Relaxed point defects in HgZnTe2 (P-4m2)

Each is one defect in a periodic cell, named by the atoms that it adds and removes. Nearby atoms may have rearranged, and its site needn't be the most stable one. Unless it was free, the lattice is the bulk crystal's, which may come from another functional.

One Te vacancy (Hg12Te23Zn12, charge +2), relaxed in r2SCAN+rVV10:
47
Lattice="-4.4393 -8.8785 -6.341 4.4393 -8.8785 6.341 -8.8785 4.4393 6.341" pbc="T T T"
Zn -7.204 -6.663 -2.826
Te -2.325 -13.32 -1.775
Te -6.632 -8.903 -1.714
Te -2.227 -8.926 -1.69
Te -6.626 -4.424 -1.715
Te -2.223 -4.406 -1.696
Hg -4.505 -13.243 0.015
Hg -4.442 -8.813 0.04
Hg -4.425 -4.496 0.045
Hg 0.027 -4.405 0.045
Hg 0.024 -8.908 0.059
Hg -8.841 -4.492 0.057
Te -4.472 -11.068 1.715
Te -8.844 -6.701 1.729
Te 0.007 -6.656 1.71
Te -4.442 -2.253 1.725
Te -8.8 -2.207 1.678
Te -0.031 -11.163 1.771
Te -4.415 -6.657 1.767
Te -0.004 -2.153 1.76
Zn -6.698 -11.092 3.133
Zn -11.058 -6.655 3.12
Zn -2.293 -11.099 3.159
Zn -6.635 -6.657 3.182
Zn -2.182 -6.663 3.177
Zn -6.63 -2.231 3.195
Zn -2.26 -2.23 3.158
Zn -10.537 -2.231 3.565
Te -6.555 -13.307 4.58
Te -6.583 -8.9 4.604
Te -2.211 -8.89 4.596
Te 2.133 -8.878 4.563
Te -6.677 -4.451 4.627
Te -2.223 -4.439 4.594
Te -6.669 0.006 4.611
Hg -8.875 3.958 5.943
Hg -8.904 -8.4 5.956
Hg -4.44 -4.425 6.301
Hg -4.46 -0.024 6.324
Hg -0.039 -8.964 6.351
Hg -4.383 -8.804 6.36
Te -0.068 -6.664 7.972
Te -4.442 -2.228 8.041
Te -4.442 -6.619 8.058
Zn -6.642 -6.67 9.466
Zn -2.23 -6.673 9.486
Zn -6.637 -2.218 9.457

One Te vacancy (Hg12Te23Zn12, charge -3, atomic moments summing to 0.6 μB), relaxed in r2SCAN+rVV10:
47
Lattice="-4.4393 -8.8785 -6.341 4.4393 -8.8785 6.341 -8.8785 4.4393 6.341" pbc="T T T"
Zn -2.266 -11.15 -3.185
Zn -2.639 -6.714 -3.044
Zn -5.083 -6.535 -3
Te -6.568 -8.7 -1.9
Te -6.631 -4.49 -1.77
Te -2.12 -13.345 -1.74
Te -2.149 -8.968 -1.662
Te -2.164 -4.41 -1.675
Hg -8.786 -8.82 -0.127
Hg -8.922 -4.363 -0.076
Hg -4.472 -8.989 -0.036
Hg -4.456 -4.301 0.002
Hg 0.046 -9.05 0.112
Hg 0.127 -16.987 0.243
Hg -0.8 -14.391 0.854
Te 0.022 -11.399 1.617
Te 0.01 -1.981 1.644
Te -4.404 -11.16 1.714
Te -4.476 -6.667 1.658
Te -0.005 -6.652 1.652
Te -8.893 -6.634 1.672
Te -4.501 -2.114 1.741
Te -9.14 -2.205 1.765
Zn -2.113 -11.123 3.149
Zn -2.249 -6.676 3.105
Zn -6.805 -2.232 3.115
Zn -2.179 -2.136 3.133
Zn -6.624 -11.051 3.173
Zn 2.15 -11.089 3.15
Zn -6.676 -6.785 3.182
Zn 2.184 -6.675 3.163
Te -6.723 -13.332 4.544
Te -2.222 -4.41 4.531
Te -2.27 -8.886 4.595
Te 2.292 -8.895 4.604
Te -6.689 -4.472 4.568
Te -6.659 0.013 4.557
Te -6.971 -8.923 4.697
Hg -4.641 -8.929 6.206
Hg 0.034 -4.56 6.25
Hg 0.023 -8.701 6.272
Hg -4.44 -4.417 6.295
Hg -8.819 0.174 6.378
Te -4.483 -6.681 7.988
Te -4.43 -2.176 7.993
Te 0.123 -6.63 8.122
Zn -2.192 -6.645 9.342

One interstitial Te atom (Hg12Te25Zn12, charge -2), loosely relaxed in r2SCAN+rVV10:
49
Lattice="-4.4393 -8.8785 -6.341 4.4393 -8.8785 6.341 -8.8785 4.4393 6.341" pbc="T T T"
Zn -2.84 -6.725 -3.276
Zn -2.251 -11.112 -3.172
Zn -7.315 -6.464 -2.911
Te -2.258 -8.855 -1.771
Te -2.279 -4.531 -1.838
Te -2.199 -13.353 -1.746
Te -6.659 -8.823 -1.712
Te -6.91 -4.282 -1.504
Hg -4.477 -4.477 -0.129
Hg -4.377 -13.385 0.02
Hg -4.392 -8.86 0.012
Hg 0.026 -13.589 0.077
Hg -8.755 -8.594 0.102
Hg -8.553 -4.099 0.713
Te -11.108 -3.034 0.679
Te -0.137 -11.162 1.624
Te -4.182 -2.26 1.643
Te 0.067 -2.245 1.615
Te -4.481 -11.098 1.663
Te -0.026 -6.682 1.668
Te -4.44 -6.64 1.73
Te -0.828 -15.467 1.937
Te -8.76 -6.585 1.975
Te -8.424 -1.738 2.265
Zn 2.067 -11.193 3.041
Zn -6.715 -11.264 3.133
Zn -2.302 -11.081 3.145
Zn -2.223 -6.635 3.161
Zn -2.056 -2.188 3.16
Zn -6.148 -2.117 3.311
Zn -6.527 -6.755 3.367
Te -6.315 -13.623 4.086
Te 2.363 -8.958 4.431
Te -2.042 -8.875 4.56
Te -6.566 -4.417 4.638
Te -2.179 -4.411 4.621
Te -6.585 -9.02 4.666
Te -6.499 0.109 4.737
Hg -8.881 -0.052 6.226
Hg -4.216 -9.14 6.269
Hg 0.333 -8.869 6.298
Hg -8.871 -4.466 6.266
Hg -4.376 -4.33 6.403
Te -4.721 -6.728 7.8
Te -0.312 -6.793 7.949
Te -4.457 -2.086 8.028
Zn -2.622 -6.864 9.262
Zn -6.682 -2.214 9.439
Hg -4.209 -4.557 12.311

One interstitial Te atom (Hg12Te25Zn12, charge -1, atomic moments summing to 0.6 μB), loosely relaxed in r2SCAN+rVV10:
49
Lattice="-4.4393 -8.8785 -6.341 4.4393 -8.8785 6.341 -8.8785 4.4393 6.341" pbc="T T T"
Zn -2.298 -11.193 -3.152
Zn -2.87 -6.845 -3.1
Zn -7.139 -6.649 -3.032
Te -2.239 -4.564 -1.845
Te -2.21 -13.419 -1.734
Te -2.295 -8.977 -1.69
Te -6.675 -8.901 -1.709
Te -6.674 -4.422 -1.676
Hg -0.014 -8.841 -0.015
Hg -8.785 -4.578 0.031
Hg -4.318 -4.458 -0.042
Hg -13.003 -4.306 0.04
Hg -4.458 -8.912 0.066
Hg -8.797 -8.764 0.098
Te -10.526 -2.688 0.978
Te -4.521 -11.166 1.706
Te -0.102 -11.123 1.661
Te -4.469 -6.663 1.72
Te -0.001 -6.619 1.668
Te -4.292 -2.257 1.68
Te 0.019 -2.233 1.659
Te -0.634 -15.479 1.78
Te -8.872 -6.654 1.875
Te -8.398 -1.284 2.141
Zn -2.308 -11.15 3.113
Zn 2.085 -11.15 3.126
Zn -2.216 -6.656 3.1
Zn -6.706 -11.245 3.191
Zn 2.173 -6.778 3.172
Zn -6.623 -6.748 3.237
Zn -6.358 -2.326 3.239
Zn -2.129 -2.244 3.158
Te -6.583 -13.582 4.354
Te -2.012 -8.903 4.463
Te -6.605 -8.972 4.613
Te 2.386 -8.98 4.598
Te -6.657 -4.498 4.623
Te -2.209 -4.459 4.595
Te -6.517 -0.001 4.677
Hg -4.193 -8.635 6.073
Hg -8.85 0.02 6.224
Hg -8.83 -8.947 6.345
Hg 0.216 -8.89 6.308
Hg 0.033 -4.512 6.325
Hg -4.407 -4.241 6.313
Te -4.677 -6.52 7.894
Te -0.284 -6.745 7.998
Te -4.474 -2.143 8.101
Zn -2.543 -6.85 9.342

One interstitial Hg atom (Hg13Te24Zn12, charge +2), relaxed in r2SCAN+rVV10:
49
Lattice="-4.4393 -8.8785 -6.341 4.4393 -8.8785 6.341 -8.8785 4.4393 6.341" pbc="T T T"
Hg -4.394 -8.888 -3.222
Zn -6.662 -6.627 -3.207
Te -2.277 -13.312 -1.753
Te -6.599 -4.438 -1.755
Te -2.215 -4.448 -1.759
Te -6.794 -8.883 -1.655
Te -2.009 -8.876 -1.623
Hg -8.798 -4.402 -0.057
Hg -4.408 -4.41 -0.011
Hg -4.405 -8.872 0.051
Te 0.019 -15.376 1.571
Te 0.002 -2.399 1.57
Te -4.431 -11.111 1.697
Te -8.849 -6.58 1.729
Te -4.433 -6.626 1.687
Te -8.845 -2.226 1.704
Te -4.426 -2.212 1.681
Te 0.024 -11.156 1.791
Te 0.02 -6.612 1.786
Zn -11.073 -6.675 3.138
Zn -2.246 -2.258 3.14
Zn -11.05 -2.202 3.13
Zn -6.624 -2.244 3.122
Zn -6.632 -11.106 3.155
Zn -2.253 -11.095 3.167
Zn -6.62 -6.698 3.152
Zn -2.262 -6.659 3.164
Te -6.531 0.006 4.52
Te -6.594 -13.311 4.606
Te -6.542 -8.897 4.584
Te -2.208 -8.876 4.578
Te 2.201 -8.888 4.597
Te -6.642 -4.454 4.569
Te -2.194 -4.445 4.593
Hg -8.845 -8.511 6.027
Hg -8.786 -0.373 6.034
Hg -0.017 -8.874 6.31
Hg -4.416 -4.477 6.268
Hg -4.353 -8.875 6.373
Hg -0.028 -4.462 6.365
Hg -8.512 -4.448 6.598
Hg -4.692 -0.005 6.608
Te 0.02 -6.675 8.035
Te -4.405 -6.646 8.045
Te -4.413 -2.308 8.075
Zn -6.579 -6.662 9.505
Zn -2.194 -6.606 9.469
Zn -6.601 -2.229 9.528
Hg -4.417 -4.449 12.551

One interstitial Hg atom (Hg13Te24Zn12, charge +1, atomic moments summing to 0.6 μB), relaxed in r2SCAN+rVV10:
49
Lattice="-4.4393 -8.8785 -6.341 4.4393 -8.8785 6.341 -8.8785 4.4393 6.341" pbc="T T T"
Hg -4.394 -8.886 -3.221
Zn -6.638 -6.66 -3.211
Te -2.266 -13.29 -1.767
Te -6.61 -4.453 -1.759
Te -2.24 -4.475 -1.79
Te -6.823 -8.883 -1.613
Te -1.975 -8.869 -1.587
Hg -8.805 -4.424 -0.051
Hg -4.394 -8.872 0.024
Hg -4.406 -4.415 -0.017
Te 0.015 -15.331 1.531
Te 0.01 -2.442 1.529
Te -4.428 -11.112 1.705
Te -8.873 -6.585 1.75
Te -4.424 -6.629 1.689
Te -8.846 -2.232 1.7
Te -4.411 -2.214 1.688
Te 0.022 -11.144 1.768
Te 0.019 -6.624 1.774
Zn -6.622 -6.668 3.141
Zn -11.106 -6.636 3.149
Zn -11.075 -2.241 3.118
Zn -6.62 -2.245 3.122
Zn -2.204 -2.227 3.133
Zn -6.634 -11.11 3.163
Zn -2.235 -11.1 3.167
Zn -2.242 -6.655 3.164
Te -6.57 -0.012 4.531
Te -6.604 -13.322 4.61
Te -6.557 -8.876 4.565
Te -2.205 -8.877 4.585
Te 2.211 -8.895 4.597
Te -6.595 -4.447 4.582
Te -2.176 -4.432 4.589
Hg -8.848 -8.598 6.079
Hg -8.834 -0.293 6.081
Hg -0.004 -8.878 6.312
Hg -4.379 -4.45 6.293
Hg -4.376 -8.878 6.36
Hg 0.001 -4.459 6.36
Hg -8.557 -4.444 6.55
Hg -4.634 0.009 6.552
Te 0.022 -6.675 8.042
Te -4.409 -6.649 8.045
Te -4.425 -2.28 8.092
Zn -6.603 -6.674 9.499
Zn -2.197 -6.633 9.479
Zn -6.622 -2.223 9.534
Hg -4.423 -4.447 12.596

One interstitial Zn atom (Hg12Te24Zn13, charge +2), relaxed in r2SCAN+rVV10:
49
Lattice="-4.4393 -8.8785 -6.341 4.4393 -8.8785 6.341 -8.8785 4.4393 6.341" pbc="T T T"
Zn -4.432 -8.879 -3.179
Zn -6.708 -6.617 -3.179
Te -2.272 -13.34 -1.732
Te -6.703 -8.886 -1.705
Te -2.169 -8.883 -1.683
Te -6.648 -4.434 -1.726
Te -2.248 -4.427 -1.717
Hg -8.848 -4.397 -0.015
Hg -4.457 -4.409 0.011
Hg -4.452 -8.87 0.116
Te -0.002 -15.494 1.69
Te -4.449 -11.127 1.718
Te -8.85 -6.603 1.736
Te -4.446 -6.62 1.724
Te -0.002 -2.266 1.681
Te -8.872 -2.21 1.724
Te -4.445 -2.209 1.712
Te -0.012 -11.149 1.782
Te -0.003 -6.609 1.772
Zn -6.656 -2.234 3.145
Zn -6.651 -11.114 3.173
Zn -2.265 -11.098 3.184
Zn -11.057 -6.705 3.163
Zn -6.642 -6.698 3.183
Zn -2.255 -6.667 3.183
Zn -2.265 -2.278 3.167
Zn -11.054 -2.182 3.173
Te -6.626 -13.316 4.624
Te -6.591 -8.907 4.61
Te -2.223 -8.882 4.598
Te 2.172 -8.886 4.606
Te -2.231 -4.457 4.62
Te -6.688 -4.45 4.587
Te -6.574 0.016 4.55
Hg -8.868 -8.615 6.123
Hg -8.825 -0.251 6.123
Hg -0.035 -8.874 6.337
Hg -4.467 -4.474 6.296
Hg -4.389 -8.865 6.37
Hg -0.043 -4.458 6.352
Hg -8.63 -4.443 6.547
Hg -4.662 -0.006 6.557
Te -0.011 -6.666 8.048
Te -4.438 -6.648 8.061
Te -4.423 -2.288 8.073
Zn -6.622 -6.662 9.512
Zn -2.224 -6.609 9.482
Zn -6.623 -2.238 9.515
Hg -4.454 -4.431 12.56

Hg in place of one Te atom (Hg13Te23Zn12, charge -2), loosely relaxed in r2SCAN+rVV10:
48
Lattice="-4.4393 -8.8785 -6.341 4.4393 -8.8785 6.341 -8.8785 4.4393 6.341" pbc="T T T"
Hg -4.265 -6.758 -3.427
Zn -6.977 -6.354 -3.283
Te -6.655 -8.721 -1.9
Te -2.095 -13.369 -1.83
Te -2.006 -9.034 -1.596
Te -2.045 -4.405 -1.613
Te -6.76 -4.296 -1.632
Hg -4.423 -8.87 -0.128
Hg -4.404 -4.45 -0.068
Hg -9.091 -4.442 -0.038
Hg -1.354 -14.223 0.895
Te -4.389 -11.113 1.605
Te 0.09 -1.847 1.567
Te 0.049 -11.487 1.692
Te -8.857 -6.668 1.676
Te -4.434 -6.684 1.667
Te 0.071 -6.711 1.651
Te -8.838 -2.186 1.662
Te -4.404 -2.191 1.651
Zn -2.099 -2.12 3.002
Zn -6.571 -11.109 3.113
Zn -2.145 -11.042 3.092
Zn -11.131 -6.695 3.092
Zn -2.166 -6.662 3.077
Zn -6.621 -2.29 3.109
Zn 2.161 -11.069 3.197
Zn -6.635 -6.827 3.174
Zn -10.664 -2.294 3.5
Te -2.218 -4.371 4.447
Te -6.719 -13.408 4.453
Te -6.95 -8.981 4.64
Te -2.24 -8.846 4.569
Te -6.65 -4.525 4.558
Te -6.661 -0.068 4.587
Te 2.466 -8.925 4.678
Hg -4.64 -8.847 6.128
Hg 0.036 -4.439 6.122
Hg 0.131 -8.872 6.151
Hg -4.394 -4.433 6.258
Hg -4.391 0.004 6.266
Hg -8.408 -11.895 6.385
Hg -8.703 -4.723 6.538
Hg -8.737 0.188 6.538
Te -0.252 -6.674 7.914
Te -4.556 -6.692 7.965
Te -4.399 -2.235 7.989
Zn -2.378 -6.769 9.428
Zn -6.64 -2.34 9.513

Hg in place of one Te atom (Hg13Te23Zn12, charge -4), relaxed in r2SCAN+rVV10:
48
Lattice="-4.4393 -8.8785 -6.341 4.4393 -8.8785 6.341 -8.8785 4.4393 6.341" pbc="T T T"
Zn -6.969 -6.776 -3.309
Zn -2.265 -11.155 -3.132
Hg -4.397 -6.856 -3.121
Te -6.886 -4.484 -1.817
Te -1.905 -13.35 -1.727
Te -6.851 -8.996 -1.712
Te -1.96 -8.964 -1.637
Te -2.017 -4.359 -1.635
Hg -4.498 -4.492 -0.305
Hg -4.176 -13.457 -0.169
Hg -4.409 -8.955 -0.228
Hg -9.165 -4.347 -0.129
Hg 0.168 -9.171 0.255
Hg 0.129 -4.002 0.278
Hg -1.288 -15.827 0.47
Te -4.428 -6.684 1.516
Te -0.049 -11.623 1.611
Te -4.49 -11.196 1.567
Te 0.054 -6.595 1.59
Te -4.353 -2.295 1.599
Te -8.671 -2.157 1.646
Te -8.94 -6.577 1.651
Te 0.075 -1.635 1.741
Zn -2.228 -11.181 3.007
Zn -2.183 -6.678 2.999
Zn -6.626 -6.64 2.984
Zn -6.647 -11.16 3.122
Zn 2.036 -11.135 3.093
Zn -2.097 -2.261 3.062
Zn -6.497 -2.187 3.135
Zn 2.139 -6.702 3.237
Zn -10.727 -2.182 3.286
Te -2.16 -8.928 4.419
Te -6.745 -8.835 4.395
Te 2.369 -8.995 4.547
Te -2.123 -4.493 4.513
Te -6.63 -4.448 4.522
Te -6.722 0.053 4.585
Te -7.075 -13.213 4.728
Hg -4.461 -8.813 6.076
Hg 0.119 -8.938 6.182
Hg -4.374 -4.464 6.232
Hg -4.562 -0.024 6.438
Hg -7.541 -10.021 7.17
Te -4.58 -6.686 7.974
Te -0.333 -6.713 7.985
Te -4.509 -2.309 8.047
Zn -2.44 -6.498 9.585

Hg in place of one Te atom (Hg13Te23Zn12, charge -1, atomic moments summing to 0.6 μB), loosely relaxed in r2SCAN+rVV10:
48
Lattice="-4.4393 -8.8785 -6.341 4.4393 -8.8785 6.341 -8.8785 4.4393 6.341" pbc="T T T"
Hg -4.157 -7.067 -3.616
Zn -6.847 -6.405 -3.308
Te -6.626 -8.72 -1.881
Te -2.146 -13.321 -1.847
Te -6.69 -4.329 -1.712
Te -2.099 -4.458 -1.644
Te -1.988 -9.036 -1.547
Hg -4.405 -8.831 -0.099
Hg -8.813 -8.853 -0.04
Hg -4.418 -4.454 -0.028
Hg -8.944 -4.419 0.009
Hg -1.057 -14.334 0.698
Te -4.416 -11.071 1.64
Te 0.011 -6.667 1.613
Te 0.051 -1.881 1.581
Te 0.018 -11.52 1.651
Te -4.473 -6.67 1.712
Te -8.848 -6.645 1.705
Te -4.401 -2.189 1.674
Te -8.801 -2.148 1.668
Zn 2.176 -11.187 3.119
Zn -2.154 -11.033 3.073
Zn 2.172 -6.678 3.109
Zn -11.126 -6.635 3.095
Zn -2.195 -6.628 3.089
Zn -6.607 -2.249 3.144
Zn -2.12 -2.129 3.053
Zn -6.59 -11.005 3.157
Zn -6.663 -6.795 3.247
Zn -10.623 -2.331 3.505
Te 2.212 -8.933 4.513
Te -2.216 -4.364 4.492
Te -6.652 -13.282 4.551
Te -2.259 -8.839 4.552
Te -6.635 -4.481 4.596
Te -6.615 -0.005 4.589
Te -6.985 -8.94 4.737
Hg -4.621 -8.805 6.134
Hg -8.878 -12.485 6.215
Hg 0.01 -8.864 6.239
Hg 0.047 -4.36 6.152
Hg -4.389 -4.404 6.3
Hg -8.756 0.198 6.44
Hg -8.673 -4.707 6.567
Te -0.151 -6.598 7.937
Te -4.478 -6.666 8.002
Te -4.406 -2.203 8.029
Zn -2.298 -6.658 9.485

Hg in place of one Te atom (Hg13Te23Zn12, charge -3, atomic moments summing to 0.6 μB), relaxed in r2SCAN+rVV10:
48
Lattice="-4.4393 -8.8785 -6.341 4.4393 -8.8785 6.341 -8.8785 4.4393 6.341" pbc="T T T"
Zn -2.266 -11.205 -3.165
Zn -7.018 -6.76 -3.248
Hg -4.411 -6.8 -3.047
Te -6.852 -4.467 -1.816
Te -1.903 -13.365 -1.693
Te -6.836 -8.996 -1.742
Te -2.019 -8.942 -1.715
Te -2.036 -4.331 -1.655
Hg -4.485 -4.518 -0.252
Hg -4.422 -8.945 -0.205
Hg -9.161 -4.403 -0.148
Hg 0.115 -4.131 0.224
Hg -1.312 -15.821 0.56
Te -0.006 -11.519 1.573
Te -4.463 -11.176 1.576
Te -4.441 -6.701 1.558
Te 0.052 -6.643 1.616
Te -4.359 -2.292 1.595
Te -8.667 -2.182 1.608
Te -8.915 -6.595 1.66
Te 0.069 -1.778 1.684
Zn -2.196 -11.167 2.993
Zn -2.191 -6.689 3.019
Zn -6.635 -6.649 3.041
Zn -2.108 -2.284 3.049
Zn -6.624 -11.146 3.128
Zn 2.07 -11.068 3.1
Zn -6.51 -2.193 3.122
Zn 2.167 -6.687 3.226
Zn -10.693 -2.131 3.261
Te -2.178 -8.934 4.438
Te -6.767 -8.855 4.462
Te -2.152 -4.496 4.519
Te -6.634 -4.437 4.537
Te 2.393 -8.938 4.602
Te -6.706 0.047 4.568
Te -7.042 -13.228 4.697
Hg -4.473 -8.819 6.098
Hg 0.217 -4.535 6.149
Hg 0.097 -8.947 6.165
Hg -4.384 -4.451 6.253
Hg -4.557 -0.016 6.407
Hg -8.763 -4.678 6.495
Hg -7.572 -10.039 7.194
Te -4.558 -6.681 7.973
Te -0.308 -6.707 7.959
Te -4.476 -2.278 8.036
Zn -2.41 -6.51 9.554

Zn in place of one Te atom (Hg12Te23Zn13, charge +2), relaxed in r2SCAN+rVV10:
48
Lattice="-4.4393 -8.8785 -6.341 4.4393 -8.8785 6.341 -8.8785 4.4393 6.341" pbc="T T T"
Zn -4.434 -7.357 -4.022
Zn -6.882 -6.678 -3.02
Te -2.317 -13.324 -1.749
Te -6.683 -8.904 -1.707
Te -2.201 -8.928 -1.669
Te -6.616 -4.447 -1.738
Te -2.237 -4.446 -1.738
Hg -4.457 -8.845 0.014
Hg -8.825 -4.482 0.016
Hg -4.421 -4.451 0.03
Te -4.464 -11.075 1.724
Te -8.856 -6.663 1.744
Te -4.427 -6.653 1.729
Te -0.004 -6.611 1.743
Te -8.872 -2.23 1.691
Te -4.479 -2.231 1.727
Te -0.006 -11.154 1.784
Te -0.032 -2.186 1.775
Zn -11.079 -6.658 3.148
Zn -6.68 -11.088 3.155
Zn -2.277 -11.105 3.168
Zn -6.626 -6.668 3.175
Zn -2.224 -6.668 3.182
Zn -6.676 -2.24 3.192
Zn -2.295 -2.236 3.177
Zn -10.862 -2.264 3.347
Te -6.599 -13.286 4.627
Te -6.577 -8.892 4.618
Te -2.216 -8.894 4.602
Te 2.175 -8.875 4.607
Te -6.681 -4.455 4.624
Te -2.231 -4.444 4.606
Te -6.659 0.011 4.59
Hg -8.893 -8.425 5.988
Hg -8.877 4.196 6.166
Hg -0.038 -8.923 6.347
Hg -4.45 -4.427 6.31
Hg -8.859 0.018 6.32
Hg -4.375 -8.84 6.382
Hg -0.075 -4.388 6.373
Hg -4.521 0.007 6.382
Hg -8.797 -4.428 6.453
Te 0 -6.659 8.016
Te -4.407 -6.626 8.06
Te -4.429 -2.229 8.054
Zn -6.602 -6.673 9.484
Zn -2.201 -6.639 9.51
Zn -6.627 -2.225 9.478

Zn in place of one Te atom (Hg12Te23Zn13, charge -2), relaxed in r2SCAN+rVV10:
48
Lattice="-4.4393 -8.8785 -6.341 4.4393 -8.8785 6.341 -8.8785 4.4393 6.341" pbc="T T T"
Zn -4.384 -6.803 -3.695
Zn -6.842 -6.314 -3.286
Te -6.59 -8.69 -1.921
Te -2.122 -13.381 -1.786
Te -2.084 -4.448 -1.663
Te -2.033 -8.994 -1.621
Te -6.727 -4.275 -1.632
Hg -8.793 -8.859 -0.103
Hg -4.402 -8.853 -0.107
Hg -4.378 -4.411 -0.053
Hg -9.037 -4.408 -0.021
Hg 0.125 -9.161 0.184
Hg -1.189 -14.328 0.778
Te -4.393 -11.087 1.625
Te 0.091 -1.945 1.594
Te 0.046 -11.485 1.691
Te -8.858 -6.664 1.678
Te -4.439 -6.659 1.679
Te 0.061 -6.716 1.66
Te -8.895 -2.182 1.71
Te -4.417 -2.161 1.665
Zn -2.113 -2.121 3.024
Zn -6.582 -11.057 3.119
Zn -2.14 -11.025 3.096
Zn -11.108 -6.68 3.134
Zn -2.178 -6.642 3.092
Zn -6.643 -2.27 3.117
Zn 2.164 -11.078 3.209
Zn -6.64 -6.804 3.187
Zn -10.983 -2.312 3.322
Te -6.682 -13.359 4.455
Te -2.228 -4.358 4.478
Te -2.237 -8.83 4.585
Te -6.663 -4.503 4.568
Te -6.643 -0.039 4.581
Te -6.952 -8.954 4.665
Te 2.469 -8.921 4.676
Hg -4.633 -8.887 6.159
Hg 0.135 -8.84 6.159
Hg 0.009 -4.419 6.168
Hg -4.42 -4.44 6.279
Hg -8.783 0.139 6.461
Hg -8.337 -12.243 6.583
Te -4.532 -6.696 7.98
Te -0.162 -6.642 7.957
Te -4.399 -2.214 7.985
Zn -2.338 -6.731 9.424
Zn -6.643 -2.333 9.512

Zn in place of one Te atom (Hg12Te23Zn13, charge -4), relaxed in r2SCAN+rVV10:
48
Lattice="-4.4393 -8.8785 -6.341 4.4393 -8.8785 6.341 -8.8785 4.4393 6.341" pbc="T T T"
Zn -4.499 -6.799 -3.791
Zn -6.758 -6.569 -3.309
Zn -2.189 -11.33 -2.972
Te -2.066 -8.97 -1.712
Te -6.752 -8.858 -1.721
Te -2.13 -4.456 -1.705
Te -6.86 -4.389 -1.681
Te -1.836 -13.498 -1.539
Hg -4.396 -8.898 -0.152
Hg -4.483 -4.391 -0.19
Hg -4.195 -13.383 -0.134
Hg -9.126 -4.344 -0.021
Hg -0.037 -9.094 0.184
Hg -0.059 -4.23 0.154
Hg -0.353 -16.97 0.357
Te -4.439 -11.132 1.619
Te -4.382 -6.623 1.585
Te -0.138 -11.407 1.682
Te -8.931 -6.624 1.709
Te 0.04 -6.644 1.689
Te -4.361 -2.227 1.692
Te -8.813 -2.136 1.725
Te 0.134 -2.069 1.841
Zn -6.606 -6.606 3.013
Zn -6.626 -11.158 3.094
Zn 2.011 -11.164 3.121
Zn -2.188 -6.637 3.106
Zn -11.101 -2.246 3.072
Zn -6.584 -2.184 3.148
Zn -2.256 -11.072 3.17
Zn 2.164 -6.668 3.236
Zn -2.12 -2.213 3.179
Te -6.704 -8.841 4.374
Te 2.24 -8.977 4.519
Te -6.903 -13.3 4.62
Te -2.218 -8.838 4.591
Te -6.702 -4.435 4.573
Te -2.155 -4.448 4.619
Te -6.72 0.034 4.625
Hg -4.565 -8.855 6.181
Hg 0.1 -8.848 6.282
Hg -4.453 -4.467 6.264
Hg -4.478 -0.017 6.377
Hg -7.934 -9.753 7
Te -4.588 -6.684 8.014
Te -0.166 -6.653 8.042
Te -4.492 -2.282 8.047
Zn -2.364 -6.606 9.507

Zn in place of one Te atom (Hg12Te23Zn13, charge -1, atomic moments summing to 0.6 μB), relaxed in r2SCAN+rVV10:
48
Lattice="-4.4393 -8.8785 -6.341 4.4393 -8.8785 6.341 -8.8785 4.4393 6.341" pbc="T T T"
Zn -4.345 -7.075 -3.971
Zn -6.854 -6.319 -3.309
Te -6.498 -8.658 -1.982
Te -2.093 -13.382 -1.73
Te -2.037 -8.982 -1.651
Te -2.129 -4.485 -1.707
Te -6.695 -4.28 -1.667
Hg -8.748 -8.784 -0.139
Hg -4.361 -8.845 -0.071
Hg -8.964 -4.361 0.014
Hg -4.381 -4.409 -0.035
Hg -1.188 -14.195 0.894
Te 0.049 -11.434 1.689
Te -4.403 -11.068 1.661
Te 0.065 -6.751 1.695
Te -8.824 -6.636 1.677
Te -4.435 -6.646 1.69
Te 0.093 -2.189 1.65
Te -8.872 -2.13 1.704
Te -4.414 -2.15 1.661
Zn -2.149 -2.131 3.042
Zn -2.136 -10.993 3.102
Zn -2.185 -6.614 3.102
Zn -6.634 -2.231 3.122
Zn 2.189 -11.113 3.188
Zn -6.604 -10.962 3.155
Zn -6.626 -6.779 3.211
Zn -11.046 -6.705 3.159
Zn -10.997 -2.325 3.254
Te -6.655 -13.262 4.529
Te -2.238 -4.348 4.507
Te -2.246 -8.805 4.586
Te -6.644 -4.465 4.565
Te -6.604 0.004 4.565
Te -6.971 -8.896 4.727
Te 2.369 -8.898 4.65
Hg -4.618 -8.837 6.156
Hg 0.063 -8.804 6.217
Hg 0.005 -4.376 6.177
Hg -4.429 -4.399 6.306
Hg -8.779 -0.038 6.366
Hg -8.657 -12.898 6.533
Hg -8.735 -4.698 6.481
Te -4.517 -6.653 8
Te -0.196 -6.591 7.976
Te -4.377 -2.145 7.972
Zn -2.354 -6.638 9.477
Zn -6.601 -2.267 9.491

Zn in place of one Te atom (Hg12Te23Zn13, charge -3, atomic moments summing to 0.6 μB), relaxed in r2SCAN+rVV10:
48
Lattice="-4.4393 -8.8785 -6.341 4.4393 -8.8785 6.341 -8.8785 4.4393 6.341" pbc="T T T"
Zn -4.488 -6.818 -3.75
Zn -6.762 -6.757 -3.151
Zn -2.255 -11.237 -3.069
Te -2.153 -8.867 -1.771
Te -6.816 -4.463 -1.708
Te -2.147 -4.367 -1.668
Te -1.885 -13.407 -1.616
Te -6.789 -8.975 -1.642
Hg -4.205 -13.373 -0.136
Hg -4.415 -8.906 -0.104
Hg -9.105 -4.366 -0.073
Hg -4.5 -4.432 -0.123
Hg -0.063 -9.072 0.094
Hg -0.532 -16.72 0.242
Hg -0.006 -4.205 0.164
Te -0.09 -11.437 1.564
Te -4.443 -11.153 1.645
Te -4.427 -6.657 1.641
Te 0.001 -6.639 1.639
Te -8.93 -6.602 1.714
Te -8.768 -2.17 1.709
Te -4.374 -2.239 1.7
Te 0.072 -1.937 1.738
Zn -2.206 -11.166 3.106
Zn 2.044 -11.144 3.053
Zn -2.194 -6.67 3.107
Zn -6.65 -6.621 3.082
Zn -11.018 -2.076 3.108
Zn -6.628 -11.174 3.15
Zn 2.133 -6.624 3.201
Zn -2.115 -2.26 3.151
Zn -6.575 -2.199 3.177
Te -6.72 -8.872 4.469
Te -2.192 -8.916 4.53
Te 2.176 -8.945 4.474
Te -2.153 -4.485 4.607
Te -6.681 -4.439 4.606
Te -6.715 0.038 4.621
Te -6.935 -13.313 4.664
Hg -4.477 -8.872 6.174
Hg 0.054 -8.875 6.284
Hg -4.422 -4.467 6.295
Hg -4.547 -0.023 6.439
Hg -7.758 -9.805 7.098
Te -4.518 -6.706 8.011
Te -0.084 -6.67 8.048
Te -4.483 -2.287 8.076
Zn -2.29 -6.591 9.513
